Relaxed structures from a DFT study of these cases:
- an O vacancy with added H near the interface of amorphous HfO2 on amorphous SiO2
- an O vacancy near the interface of amorphous HfO2 on amorphous SiO2

They can include metastable forms and reference structures, such as a clean host or a free molecule. Learned potentials proposed many of the starting structures, and made any amorphous part.

A periodic cell (HHf40O149Si35, charge +1), relaxed in r2SCAN:
225
Lattice="11 0 0 0 11 0 0 0 24.3671" pbc="T T T"
O 6.96 3.709 0.019
Si 7.928 2.4 0.107
Hf 7.981 7.38 0.059
Hf 3.239 10.777 0.181
O 0.696 8.711 0.432
O 1.117 3.281 0.532
O 6.979 1.287 0.89
Hf 4.286 7.621 0.862
O 9.259 2.835 0.971
Hf 10.557 4.675 1.082
O 1.553 0.276 1.223
O 6.202 8.044 1.165
Hf 10.753 10.351 1.225
O 9.009 8.744 1.315
O 8.672 5.877 1.404
Hf 7.244 10.121 1.422
O 3.942 0.902 1.804
O 9.019 0.19 1.902
O 3.341 9.276 1.852
Hf 2.198 2.128 2.001
O 0.652 5.901 2.222
O 4.189 3.397 2.459
O 3.443 6.734 2.473
Hf 5.652 1.976 2.59
O 0.199 1.599 2.886
O 7.358 3.063 2.901
O 0.197 9.162 2.896
O 5.792 10.795 2.859
Hf 9.243 1.956 3.002
O 9.798 4.185 3.134
Hf 7.856 5.034 3.126
Hf 1.647 7.695 3.174
O 7.548 9.186 3.235
Hf 9.336 8.309 3.323
O 1.658 3.568 3.388
Hf 3.695 10.477 3.457
Hf 3.966 5.079 3.634
O 5.935 5.533 3.6
O 2.551 1.049 3.849
O 8.345 6.704 4.237
O 8.178 0.663 4.268
Hf 0.402 5.031 4.251
O 10.937 7.151 4.32
O 2.706 8.818 4.462
O 5.431 1.682 4.551
O 2.186 6.017 4.607
Hf 6.652 10.142 4.757
Hf 1.139 2.059 4.903
O 10.015 2.417 5.091
O 9.312 9.148 5.214
O 4.658 10.209 5.191
O 3.912 3.91 5.332
O 6.138 8.214 5.349
O 7.582 4.47 5.371
O 0.311 0.237 5.549
O 4.44 6.343 5.563
Hf 6.522 6.278 5.669
O 1.255 3.883 5.841
Hf 9.252 0.401 5.942
O 10.171 5.34 5.873
Hf 9.859 7.36 6.115
Hf 4.12 8.387 6.123
Hf 4.557 2.186 6.232
Hf 9.04 3.722 6.438
O 2.527 1.597 6.492
Hf 2.771 5.186 6.579
O 7.347 10.688 6.583
O 8.098 6.895 6.96
O 8.524 1.882 7.086
O 0.423 8.16 7.065
Hf 0.856 10.175 7.105
O 2.716 9.483 7.407
O 4.899 0.662 7.531
O 6.07 2.893 7.537
O 3.38 6.899 7.681
O 9.843 10.43 7.695
O 5.168 8.81 7.783
O 1.232 5.69 7.934
O 5.989 5.747 7.894
O 3.507 3.735 7.981
Hf 6.883 0.968 8.058
O 9.145 4.434 8.315
Hf 2.105 2.086 8.399
O 0.452 3.089 8.505
O 0.961 0.454 8.596
Hf 1.717 7.647 8.659
Hf 7.915 6.109 8.839
Hf 5.315 4.08 9.028
Hf 4.28 10.218 9.009
O 9.855 6.707 9.226
Hf 0.026 4.798 9.314
Hf 4.941 7.44 9.323
O 6.313 10.72 9.513
O 8.448 1.308 9.606
O 0.411 9.105 9.635
O 3.348 1.227 9.691
O 3.211 8.48 9.743
Hf 10.134 10.893 9.682
O 6.994 7.598 9.754
O 7.1 4.61 9.987
O 5.654 2.573 10.384
O 4.285 5.503 10.383
O 1.11 6.583 10.36
O 9.032 9.386 10.633
Hf 8.065 2.942 10.683
Hf 10.352 7.799 10.823
O 1.48 4.114 10.852
Hf 6.867 9.338 10.877
O 10.938 1.097 11.024
O 9.866 3.79 10.966
H 4.703 5.593 11.256
O 4.274 10.476 11.329
Hf 4.27 1.515 11.5
O 5.108 8.021 11.497
O 8.928 6.631 11.718
Hf 0.358 2.74 11.944
Hf 1.885 5.705 12.081
O 7.185 10.808 12.202
Si 4.246 9.133 12.273
O 2.521 2.075 12.404
O 7.862 2.352 12.504
O 0.483 7.14 12.651
O 2.786 8.713 12.85
O 7.215 8.105 12.956
Si 6.991 1.108 13.116
O 5.427 1.548 13.08
Si 8.333 6.935 13.16
O 3.452 5.984 13.263
O 0.881 4.481 13.388
O 5.124 9.549 13.599
O 0.412 1.933 13.782
Si 1.954 1.522 13.875
O 7.731 5.66 13.949
O 2.171 10.944 13.915
O 9.429 7.679 14.111
Si 0.01 7.466 14.2
Si 6.235 8.555 14.212
Si 2.214 9.389 14.231
O 7.491 0.842 14.629
Si 4.364 6.014 14.602
O 5.499 7.184 14.639
O 0.748 8.83 14.594
O 5.014 4.532 14.748
O 9.655 4.169 14.794
Si 0.209 4.625 14.899
O 2.823 2.214 15.018
O 0.377 6.23 15.16
Si 8.271 4.868 15.268
O 7.209 9.281 15.276
O 3.172 9.08 15.473
Si 7.815 10.742 15.738
O 7.193 3.824 15.872
O 3.544 6.262 15.989
Si 5.585 3.793 16.086
O 9.392 10.838 16.133
O 0.833 3.885 16.168
O 5.055 2.279 16.308
Si 3.502 1.859 16.444
O 8.623 5.952 16.424
O 3.233 0.33 16.81
O 0.46 1.322 16.894
Si 3.459 9.753 16.908
O 7.088 0.08 17.134
Si 1.066 2.783 17.338
O 4.989 9.565 17.297
Si 10.109 0.558 17.404
O 4.982 4.584 17.384
Si 4.275 6.049 17.43
O 2.666 2.7 17.548
O 5.537 7.027 17.667
Si 8.947 5.791 18
O 2.537 9.012 17.991
Si 6.234 10.146 18.11
O 9.242 1.706 18.178
O 9.008 4.234 18.351
O 10.286 6.596 18.398
O 10.374 10.442 18.548
O 3.19 6.434 18.568
O 0.357 3.187 18.734
O 7.049 8.86 18.663
O 7.781 6.367 18.913
Si 6.535 7.344 18.89
Si 9.766 2.997 19.014
Si 2.647 7.873 19.133
O 5.845 0.064 19.375
O 1.206 7.676 19.747
Si 10.674 7.242 19.831
Si 9.822 10.163 20.049
O 9.815 8.56 20.228
O 5.848 7.075 20.319
O 3.637 8.443 20.297
O 8.337 10.742 20.323
Si 6.888 0.419 20.555
O 9.49 2.879 20.607
O 7.037 2.014 20.676
O 10.458 6.141 21.011
O 10.822 10.914 21.088
Si 4.625 7.563 21.235
Si 8.159 2.811 21.525
O 3.753 6.315 21.764
O 7.612 4.282 21.891
O 6.214 10.887 21.916
O 5.304 8.447 22.424
Si 0.354 0.347 22.539
O 0.906 1.888 22.53
O 0.977 7.524 22.518
Si 10.612 6.586 22.567
O 5.069 4.241 22.665
O 2.468 4.137 22.76
Si 3.747 5.151 22.898
O 1.664 10.306 22.87
O 8.383 2.03 22.95
O 9.351 7.442 23.047
Si 6.063 9.749 23.014
Si 6.574 4.635 23.091
Si 1.529 8.695 23.445
Si 1.863 2.814 23.47
O 6.71 6.165 23.508
O 10.737 5.36 23.626
O 10.358 0.045 23.743
O 7.466 9.397 23.747
O 3.11 8.646 23.821
O 3.002 1.821 24.072
O 3.835 5.915 24.314
O 5.216 10.331 24.283

A periodic cell (HHf40O149Si35, net moment 1 μB), relaxed in r2SCAN:
225
Lattice="11 0 0 0 11 0 0 0 24.3671" pbc="T T T"
O 7.037 3.699 0.07
Si 7.994 2.382 0.185
Hf 8.055 7.354 0.15
Hf 3.318 10.764 0.221
O 0.79 8.741 0.533
O 1.216 3.268 0.555
O 7.019 1.268 0.924
Hf 4.341 7.608 0.898
O 9.309 2.809 1.077
Hf 10.614 4.623 1.155
O 6.257 8.007 1.214
O 1.639 0.275 1.251
O 9.06 8.726 1.385
Hf 10.82 10.395 1.353
O 8.732 5.849 1.509
Hf 7.272 10.081 1.473
O 3.997 0.885 1.863
O 3.426 9.274 1.894
O 9.017 0.151 1.965
Hf 2.242 2.103 2.056
O 0.675 5.874 2.28
O 4.191 3.382 2.496
O 3.471 6.705 2.475
Hf 5.67 1.953 2.666
O 0.179 1.42 2.902
O 5.848 10.77 2.919
O 7.385 3.02 2.983
O 0.226 9.136 2.981
Hf 9.247 1.888 3.096
O 9.838 4.126 3.226
Hf 7.921 4.981 3.243
Hf 1.671 7.651 3.23
O 7.551 9.1 3.279
O 1.552 3.472 3.394
Hf 9.362 8.268 3.389
Hf 3.755 10.456 3.512
Hf 4.033 5.078 3.666
O 5.998 5.499 3.666
O 2.558 1.001 3.91
O 8.182 0.584 4.343
Hf 0.414 4.995 4.324
O 8.393 6.664 4.348
O 10.955 7.113 4.396
O 2.773 8.761 4.501
O 5.34 1.654 4.588
O 2.219 5.978 4.592
Hf 6.705 10.06 4.835
Hf 1.126 1.972 4.966
O 10.014 2.313 5.155
O 4.715 10.157 5.239
O 3.908 3.867 5.302
O 9.272 9.099 5.277
O 7.685 4.427 5.46
O 6.173 8.149 5.483
O 0.299 0.149 5.644
O 4.476 6.293 5.587
O 1.297 3.859 5.812
Hf 6.553 6.193 5.767
Hf 9.222 0.327 6.05
O 10.213 5.307 6.021
Hf 9.851 7.315 6.198
Hf 4.163 8.358 6.183
Hf 4.446 2.145 6.294
O 2.422 1.589 6.597
Hf 9.139 3.611 6.58
Hf 2.791 5.148 6.573
O 7.316 10.636 6.678
O 8.419 1.821 7.138
O 8.095 6.819 7.071
O 0.492 8.078 7.092
Hf 0.863 10.131 7.223
O 2.783 9.632 7.429
O 5.955 2.839 7.481
O 4.88 0.542 7.556
O 3.273 6.947 7.575
O 9.832 10.291 7.731
O 3.456 3.664 7.884
O 0.038 3.076 8.005
O 1.274 5.543 7.991
O 5.896 5.767 7.983
O 5.106 8.714 7.954
Hf 6.797 0.954 8.194
Hf 1.869 2.268 8.48
O 8.839 4.26 8.477
O 0.868 0.505 8.685
Hf 1.668 7.462 8.744
Hf 7.823 6.049 8.95
Hf 4.086 10.315 9.006
Hf 5.215 3.92 9.122
Hf 10.872 4.657 9.226
O 9.824 6.514 9.25
Hf 4.876 7.281 9.364
O 3.306 1.256 9.486
O 8.455 1.112 9.606
O 0.438 8.97 9.593
O 6.16 10.439 9.556
O 3.191 8.407 9.73
Hf 10.1 10.798 9.714
O 6.905 7.559 9.83
O 6.01 2.211 9.992
O 3.979 5.552 10.088
O 6.91 4.61 10.153
O 1.482 3.552 10.283
Hf 8.034 2.908 10.534
O 1.102 6.293 10.457
O 9.069 9.258 10.639
O 9.893 3.721 10.865
Hf 10.428 7.684 10.892
Hf 7.062 9.346 10.98
O 10.758 0.902 11.164
O 3.971 10.651 11.225
Hf 4.119 1.821 11.342
O 5.124 8.364 11.296
Hf 2.561 5.152 11.534
Hf 0.303 2.606 11.865
H 3.751 3.669 11.9
O 8.97 6.658 11.882
O 7.324 10.891 12.144
Si 4.2 9.379 12.194
O 2.284 1.739 12.309
O 7.874 2.434 12.393
O 0.398 7.832 12.576
O 5.424 1.639 12.795
Si 6.972 1.213 12.992
O 1.034 4.369 12.957
O 3.439 6.038 13.049
O 7.264 8.23 12.985
O 2.905 8.826 12.983
Si 8.396 7.071 13.313
O 5.22 9.789 13.42
O 0.293 2.006 13.785
Si 1.787 1.417 13.851
O 7.705 5.879 14.15
Si 0.074 7.571 14.127
O 1.779 10.86 14.129
Si 6.173 8.715 14.15
O 9.625 4.157 14.258
O 9.472 7.806 14.286
Si 0.227 4.53 14.416
Si 4.312 6.113 14.403
O 5.363 7.362 14.44
Si 2.275 9.373 14.385
O 7.368 0.955 14.546
O 5.046 4.674 14.597
O 0.407 6.108 14.671
O 2.796 2.155 14.856
O 1.004 8.578 14.961
Si 8.394 4.779 15.132
O 7.058 9.423 15.303
O 3.399 9.347 15.545
O 7.206 3.832 15.728
Si 7.643 10.911 15.727
O 0.687 3.872 15.816
O 3.47 6.346 15.784
Si 5.592 3.943 15.946
O 4.943 2.481 16.226
O 9.198 10.972 16.215
Si 3.398 2.021 16.35
O 9.114 5.477 16.399
O 3.12 0.544 16.913
O 0.321 1.436 16.866
Si 3.374 9.969 17.033
O 6.832 0.327 17.057
Si 0.903 2.954 17.119
O 5.066 4.835 17.216
Si 4.22 6.231 17.224
O 2.51 2.951 17.34
Si 10.001 0.676 17.444
O 5.357 7.36 17.453
O 4.791 9.84 17.715
Si 8.96 5.74 17.975
O 2.378 9.115 17.976
O 9.154 1.83 18.238
Si 6.182 10.405 18.192
O 7.667 6.597 18.262
O 3.125 6.521 18.381
O 0.181 3.477 18.48
O 10.245 6.552 18.502
O 7.044 9.079 18.548
Si 6.473 7.562 18.605
O 10.343 10.576 18.588
O 8.735 4.358 18.772
Si 9.703 3.117 19.069
Si 2.61 7.922 19.059
O 5.969 0.287 19.508
O 1.224 7.645 19.773
Si 10.687 7.239 19.889
O 5.915 7.164 20.076
Si 9.88 10.205 20.102
O 3.653 8.422 20.211
O 9.859 8.595 20.229
O 8.411 10.775 20.447
Si 7.009 0.527 20.7
O 9.683 2.871 20.683
O 7.203 2.113 20.814
O 10.489 6.168 21.097
Si 4.726 7.579 21.093
O 10.907 10.897 21.157
Si 8.367 2.866 21.637
O 3.939 6.293 21.685
O 7.828 4.34 22.009
O 6.32 10.981 22.047
O 5.405 8.5 22.263
Si 0.432 0.339 22.614
O 1.002 1.876 22.578
O 1.046 7.501 22.618
O 5.21 4.239 22.652
Si 10.672 6.578 22.658
O 2.603 4.122 22.767
Si 3.883 5.156 22.857
O 1.736 10.29 22.93
O 8.55 2.055 23.047
Si 6.141 9.731 23.021
Si 6.696 4.641 23.142
O 9.43 7.451 23.143
Si 1.982 2.807 23.497
Si 1.595 8.69 23.53
O 6.782 6.172 23.558
O 10.779 5.333 23.7
O 10.451 0.046 23.835
O 7.518 9.343 23.782
O 3.189 8.631 23.852
O 3.114 1.798 24.086
O 3.936 5.936 24.265
O 5.279 10.251 24.314

A periodic cell (HHf40O149Si35, charge +3), relaxed in r2SCAN:
225
Lattice="11 0 0 0 11 0 0 0 24.3671" pbc="T T T"
O 6.99 3.641 0.13
Hf 8.002 7.352 0.051
Si 7.963 2.318 0.156
Hf 3.209 10.698 0.24
O 0.712 8.599 0.473
O 1.132 3.247 0.553
O 7.01 1.187 0.925
Hf 4.308 7.573 0.861
O 9.287 2.763 1.034
Hf 10.586 4.638 1.077
O 6.221 8.027 1.249
Hf 10.739 10.219 1.231
O 1.507 0.212 1.326
O 8.707 5.73 1.25
O 8.993 8.641 1.426
Hf 7.252 10.029 1.499
O 3.93 0.81 1.861
O 3.333 9.217 1.913
O 9.066 0.123 2.004
Hf 2.21 2.097 2.017
O 0.542 5.958 2.301
O 4.181 3.28 2.37
O 3.392 6.667 2.432
Hf 5.658 1.881 2.584
O 7.375 2.923 2.929
Hf 7.807 4.908 2.87
O 5.806 10.746 2.937
O 0.237 1.69 2.998
O 0.188 9.087 2.972
Hf 9.257 1.887 3.068
O 9.759 4.152 3.167
Hf 1.66 7.652 3.193
O 1.746 3.655 3.341
O 5.877 5.404 3.412
O 7.6 9.219 3.37
Hf 3.861 4.945 3.498
Hf 9.345 8.275 3.489
Hf 3.712 10.442 3.511
O 2.61 1.064 3.96
O 8.216 6.586 3.996
Hf 0.308 5.054 4.282
O 8.241 0.61 4.427
O 10.916 7.144 4.546
O 2.798 8.743 4.493
O 5.457 1.649 4.59
O 2.167 6.011 4.574
Hf 1.108 2.079 4.902
Hf 6.695 10.181 4.878
O 9.947 2.398 5.225
O 3.857 3.84 5.236
Hf 6.583 6.251 5.341
O 4.671 10.228 5.294
O 7.419 4.372 5.352
O 6.166 8.236 5.393
O 0.283 0.226 5.51
O 4.508 6.284 5.516
O 9.211 8.979 5.461
O 1.22 3.907 5.792
O 10.046 5.282 5.916
Hf 9.26 0.457 6.138
Hf 4.196 8.309 6.072
Hf 4.456 2.163 6.184
Hf 8.88 3.716 6.436
Hf 9.938 7.326 6.4
Hf 2.755 5.199 6.462
O 2.368 1.534 6.617
O 7.37 10.678 6.783
O 7.987 6.667 6.931
O 0.416 8.529 7.134
Hf 1.201 10.55 7.118
O 8.398 1.904 7.244
O 2.806 9.382 7.3
O 5.943 2.843 7.506
O 3.34 6.845 7.649
O 4.725 0.712 7.735
O 1.06 5.831 7.701
O 3.47 3.764 7.784
O 5.11 8.726 7.912
O 10.375 10.963 7.917
O 5.763 5.694 8.236
Hf 6.786 0.967 8.284
O 0.461 3.053 8.372
O 9.022 4.341 8.412
Hf 1.654 7.691 8.534
Hf 2.223 2.319 8.613
O 2.152 0.313 8.872
Hf 7.78 6.039 8.876
Hf 4.013 10.202 8.892
O 9.783 6.77 9.022
Hf 5.228 3.839 9.122
Hf 10.976 4.782 9.171
Hf 4.874 7.273 9.28
O 6.102 10.441 9.551
O 8.487 1.05 9.686
O 6.908 7.617 9.715
O 3.163 8.42 9.706
O 0.42 9.116 9.773
Hf 10.191 10.846 9.88
O 3.696 2.671 10.011
O 6.125 2.178 10.1
O 6.984 4.535 10.108
O 1.047 6.505 10.189
Hf 8.161 2.906 10.529
O 4.052 5.571 10.532
O 1.489 4.079 10.681
O 9.066 9.329 10.742
O 0.205 1.187 10.822
Hf 10.364 7.685 10.762
O 9.939 3.848 10.86
Hf 7.04 9.356 10.947
O 5.104 8.361 11.207
O 3.936 10.676 11.186
H 4.595 5.633 11.336
Hf 4.369 1.605 11.55
O 8.824 6.607 11.593
Hf 0.386 2.818 11.899
Hf 1.979 5.678 11.907
Si 4.156 9.313 12.114
O 7.162 10.916 12.146
O 2.585 2.074 12.405
O 8.136 2.359 12.382
O 0.519 7.084 12.507
O 2.807 8.732 12.779
O 7.162 8.139 12.859
O 5.628 1.883 12.989
Si 7.137 1.257 13.054
Si 8.29 6.945 13.067
O 3.407 6.03 13.231
O 0.941 4.47 13.267
O 5.117 9.693 13.391
O 0.398 1.92 13.684
Si 1.939 1.51 13.837
O 2.145 10.933 13.845
O 7.684 5.732 13.924
O 9.453 7.71 13.906
Si 0.029 7.438 14.057
Si 6.164 8.665 14.107
Si 2.226 9.385 14.184
O 5.399 7.318 14.514
O 0.767 8.787 14.482
O 7.583 0.935 14.559
O 9.638 4.197 14.589
Si 4.322 6.084 14.571
O 5.015 4.622 14.698
Si 0.203 4.608 14.775
O 2.78 2.2 14.993
O 0.362 6.211 15.027
O 7.155 9.395 15.139
Si 8.278 4.869 15.188
O 3.179 9.134 15.44
Si 7.802 10.816 15.69
O 7.185 3.826 15.764
Si 5.576 3.839 16.024
O 3.538 6.321 15.972
O 0.758 3.861 16.067
O 9.359 10.827 16.147
O 5.01 2.334 16.24
Si 3.466 1.893 16.43
O 8.697 5.886 16.373
O 3.211 0.364 16.817
O 0.419 1.327 16.876
Si 3.448 9.784 16.904
O 7.012 0.175 17.039
Si 1.007 2.806 17.287
O 5.009 4.632 17.33
O 4.984 9.614 17.271
Si 10.09 0.547 17.42
Si 4.288 6.09 17.407
O 2.611 2.757 17.499
O 5.537 7.087 17.617
Si 8.944 5.754 17.973
O 2.561 9.01 17.991
Si 6.237 10.211 18.059
O 9.209 1.682 18.194
O 8.894 4.208 18.381
O 10.306 6.506 18.392
O 7.097 8.925 18.54
O 3.218 6.442 18.564
O 10.38 10.436 18.56
O 0.287 3.236 18.669
O 7.785 6.426 18.823
Si 6.559 7.423 18.819
Si 9.714 2.992 19.015
Si 2.653 7.868 19.141
O 5.881 0.083 19.363
O 1.199 7.655 19.721
Si 10.677 7.192 19.811
Si 9.828 10.116 20.055
O 9.804 8.508 20.196
O 5.897 7.2 20.27
O 8.351 10.708 20.349
O 3.607 8.405 20.354
Si 6.901 0.382 20.578
O 9.485 2.86 20.619
O 7.042 1.975 20.754
O 10.474 6.1 21.006
O 10.832 10.831 21.123
Si 4.657 7.533 21.232
Si 8.18 2.775 21.573
O 3.867 6.215 21.735
O 6.21 10.8 21.915
O 7.646 4.24 21.994
O 0.999 7.479 22.513
O 5.311 8.367 22.486
Si 0.345 0.281 22.572
O 0.904 1.82 22.575
Si 10.643 6.529 22.56
O 2.507 4.06 22.772
O 5.101 4.143 22.761
Si 3.787 5.083 22.901
O 1.656 10.247 22.939
O 8.42 1.984 22.998
Si 6.055 9.698 23.045
O 9.382 7.381 23.065
Si 6.595 4.568 23.188
Si 1.874 2.756 23.49
Si 1.537 8.625 23.471
O 10.807 5.314 23.63
O 6.691 6.103 23.612
O 7.462 9.358 23.799
O 10.347 10.962 23.779
O 3.112 8.593 23.863
O 2.975 1.751 24.154
O 3.837 5.881 24.305
O 5.184 10.275 24.305

A periodic cell (HHf40O149Si35, charge -1), relaxed in r2SCAN:
225
Lattice="11 0 0 0 11 0 0 0 24.3671" pbc="T T T"
O 7.003 3.706 0.022
Si 7.976 2.399 0.138
Hf 8.056 7.356 0.15
Hf 3.301 10.815 0.17
O 1.21 3.261 0.529
O 0.722 8.792 0.477
O 7.008 1.286 0.89
Hf 4.342 7.682 0.866
O 9.296 2.832 1.019
O 1.642 0.305 1.189
Hf 10.623 4.647 1.153
O 6.269 8.014 1.219
Hf 10.812 10.449 1.333
O 9.05 8.743 1.386
O 8.752 5.85 1.475
Hf 7.277 10.098 1.473
O 3.991 0.934 1.814
O 3.387 9.303 1.896
O 9.005 0.183 1.955
Hf 2.219 2.12 2.04
O 0.706 5.909 2.257
O 4.221 3.444 2.469
O 3.517 6.764 2.451
Hf 5.68 2.004 2.615
O 0.185 1.437 2.812
O 7.404 3.058 2.947
O 0.262 9.186 2.946
O 5.852 10.805 2.889
Hf 9.268 1.926 3.075
O 9.873 4.154 3.2
Hf 7.952 5.019 3.241
Hf 1.73 7.714 3.21
O 7.59 9.173 3.303
O 1.55 3.487 3.37
Hf 9.402 8.333 3.4
Hf 3.78 10.505 3.491
Hf 4.102 5.145 3.645
O 6.051 5.577 3.632
O 2.561 1.032 3.873
Hf 0.474 5.05 4.299
O 8.454 6.723 4.32
O 8.23 0.642 4.352
O 0.027 7.174 4.384
O 5.38 1.691 4.54
O 2.803 8.823 4.502
O 2.287 6.032 4.558
Hf 6.727 10.152 4.839
Hf 1.183 2.041 4.978
O 10.069 2.359 5.115
O 4.737 10.237 5.232
O 3.966 3.92 5.261
O 9.372 9.148 5.292
O 7.736 4.492 5.405
O 6.228 8.224 5.471
O 0.351 0.21 5.589
O 4.556 6.343 5.584
O 1.383 3.935 5.777
Hf 6.642 6.274 5.782
O 10.266 5.348 5.978
Hf 9.278 0.363 6.067
Hf 9.953 7.364 6.2
Hf 4.218 8.427 6.177
Hf 4.529 2.224 6.267
Hf 9.18 3.653 6.529
O 2.499 1.654 6.56
Hf 2.881 5.208 6.566
O 7.381 10.68 6.673
O 8.201 6.905 7.073
O 0.568 8.153 7.112
Hf 0.962 10.186 7.14
O 8.5 1.867 7.158
O 6.051 2.949 7.369
O 2.876 9.701 7.405
O 4.923 0.678 7.618
O 3.374 7.019 7.572
O 9.969 10.382 7.756
O 0.103 3.075 7.887
O 3.561 3.714 7.874
O 1.338 5.645 7.901
O 6.055 5.813 7.948
O 5.192 8.845 7.905
Hf 6.886 1.033 8.236
O 8.929 4.372 8.374
Hf 1.932 2.303 8.472
O 1.07 0.478 8.642
Hf 1.759 7.53 8.76
Hf 7.97 6.138 8.992
Hf 4.128 10.438 9.037
Hf 5.397 4.005 9.071
Hf 10.95 4.684 9.105
O 9.97 6.588 9.261
Hf 5.007 7.43 9.305
O 6.181 10.516 9.59
O 8.583 1.074 9.652
O 3.351 1.399 9.663
O 3.299 8.501 9.702
O 0.554 8.982 9.704
O 6.313 2.324 9.789
O 7.019 7.703 9.751
Hf 10.293 10.852 9.767
O 4.195 5.662 9.937
O 1.555 3.703 10.021
O 7.065 4.692 10.149
O 1.303 6.329 10.434
Hf 8.169 2.916 10.564
H 4.338 3.534 10.742
O 10.003 3.774 10.744
O 9.227 9.33 10.767
O 0.035 1.147 10.981
Hf 10.563 7.665 10.971
Hf 7.19 9.425 10.976
Hf 2.83 5.097 11.296
O 5.209 8.413 11.274
O 3.905 10.628 11.273
Hf 3.782 1.713 11.686
O 8.947 6.689 11.771
Hf 0.528 2.855 11.907
O 2.577 3.319 12.219
Si 4.215 9.338 12.199
O 7.292 10.949 12.176
O 7.864 2.477 12.417
O 0.468 7.472 12.698
O 5.38 1.71 12.799
O 7.287 8.242 12.924
Si 6.93 1.276 13.011
O 3.464 6.003 12.951
O 2.962 8.717 13.013
O 0.228 4.444 13.112
Si 8.397 7.047 13.229
O 5.217 9.782 13.426
O 0.509 1.878 13.604
Si 1.908 1.057 13.66
O 7.703 5.821 14.022
O 1.382 10.544 13.959
Si 6.186 8.687 14.09
Si 0.042 7.359 14.25
O 9.462 7.782 14.21
Si 4.265 6.134 14.348
O 5.396 7.317 14.343
Si 2.187 9.239 14.366
O 7.277 0.972 14.574
O 4.875 4.651 14.604
Si 10.884 4.437 14.674
O 9.335 3.982 14.913
O 2.711 1.548 15.003
O 1.089 8.283 15.042
O 0.102 5.988 15.078
Si 8.117 4.932 15.327
O 7.057 9.375 15.254
O 3.28 9.513 15.534
Si 7.556 10.875 15.709
O 0.677 3.644 15.828
O 3.511 6.509 15.762
O 6.949 3.999 15.921
Si 5.345 3.921 15.98
O 4.877 2.397 16.134
O 9.101 10.9 16.209
Si 3.4 1.811 16.409
O 8.561 5.967 16.499
O 0.311 1.217 16.905
O 6.676 0.189 17.03
Si 0.894 2.738 17.126
Si 3.384 9.9 17.087
O 4.651 4.683 17.239
Si 4.223 6.244 17.212
O 3.453 0.474 17.293
O 2.489 2.771 17.34
Si 9.944 0.529 17.442
O 5.66 6.977 17.42
O 4.798 9.404 17.668
O 2.283 9.183 18.024
Si 8.861 5.774 18.064
Si 6.123 10.175 18.14
O 9.105 1.684 18.235
O 3.233 6.716 18.39
O 0.197 3.265 18.503
O 8.78 4.222 18.454
O 10.246 6.478 18.491
O 7.111 8.929 18.469
O 10.237 10.413 18.582
Si 6.517 7.433 18.714
Si 9.67 3.008 18.984
O 7.746 6.463 18.97
Si 2.56 8.01 19.108
O 5.878 0.032 19.48
O 1.188 7.573 19.752
Si 10.657 7.172 19.888
O 5.701 7.293 20.09
Si 9.802 10.12 20.116
O 9.837 8.517 20.286
O 3.48 8.551 20.35
O 8.318 10.652 20.466
O 9.543 2.877 20.604
Si 6.908 0.404 20.654
O 7.102 1.998 20.723
O 10.482 6.109 21.106
O 10.809 10.901 21.134
Si 4.569 7.659 21.157
Si 8.229 2.814 21.551
O 3.808 6.337 21.691
O 7.669 4.285 21.901
O 6.215 10.944 22.036
O 5.328 8.471 22.359
O 0.945 1.905 22.529
Si 0.371 0.367 22.575
O 1.026 7.525 22.589
O 5.126 4.294 22.659
Si 10.668 6.58 22.651
O 2.533 4.162 22.758
Si 3.8 5.206 22.864
O 1.679 10.324 22.87
O 8.464 2.049 22.98
Si 6.636 4.652 23.105
O 9.42 7.447 23.132
Si 6.106 9.717 23.05
Si 1.943 2.816 23.452
O 6.796 6.175 23.529
Si 1.546 8.737 23.491
O 10.797 5.349 23.699
O 10.411 0.103 23.819
O 3.137 8.699 23.837
O 7.508 9.353 23.767
O 3.106 1.801 23.965
O 3.885 6.003 24.261
O 5.265 10.224 24.362
